Relaxed surfaces of FrNb3O8 (P21/m)

Miller indices refer to the conventional cell with roughly a = 8.8 Å, b = 9.2 Å, c = 5.4 Å, beta = 79.5°. A slab's termination, or an adsorbate's site, needn't be the most stable one. Unless it was free, the lattice is the bulk crystal's, which may come from another functional.

A (100) slab (4 Fr, 12 Nb and 32 O atoms), relaxed in r2SCAN:
48
Lattice="5.3381 0 0 0 9.0404 0 0 0 32.458" pbc="T T F"
Fr 3.688 6.78 8.584
O 1.215 5.107 9.247
O 1.215 8.453 9.247
O 1.441 2.26 9.949
O 4.218 0.871 9.984
O 4.218 3.649 9.984
Nb 0.678 0.494 10.488
Nb 0.678 4.026 10.488
Nb 3.427 2.26 11.148
O 3.038 6.78 11.669
O 2.248 0.786 11.923
O 2.248 3.734 11.923
O 0.264 5.303 12.005
O 0.264 8.258 12.005
O 4.826 2.26 12.229
Nb 4.432 6.78 12.759
Nb 1.837 5.003 13.436
Nb 1.837 8.558 13.436
O 3.63 5.415 13.953
O 1.069 6.78 13.974
O 3.63 8.145 13.953
O 1.26 0.554 14.687
O 1.26 3.966 14.687
Fr 4.132 2.26 15.557
Fr 4.995 6.78 16.901
O 2.53 5.074 17.771
O 2.53 8.487 17.771
O 0.159 0.895 18.505
O 2.721 2.26 18.484
O 0.159 3.625 18.505
Nb 1.952 0.483 19.022
Nb 1.952 4.037 19.022
Nb 4.696 2.26 19.699
O 4.302 6.78 20.229
O 3.525 0.782 20.453
O 3.525 3.738 20.453
O 1.542 5.306 20.535
O 1.542 8.254 20.535
O 0.751 2.26 20.789
Nb 0.362 6.78 21.31
Nb 3.111 5.014 21.97
Nb 3.111 8.547 21.97
O 4.909 5.391 22.474
O 2.349 6.78 22.509
O 4.909 8.17 22.474
O 2.574 0.587 23.211
O 2.574 3.933 23.211
Fr 0.101 2.26 23.874
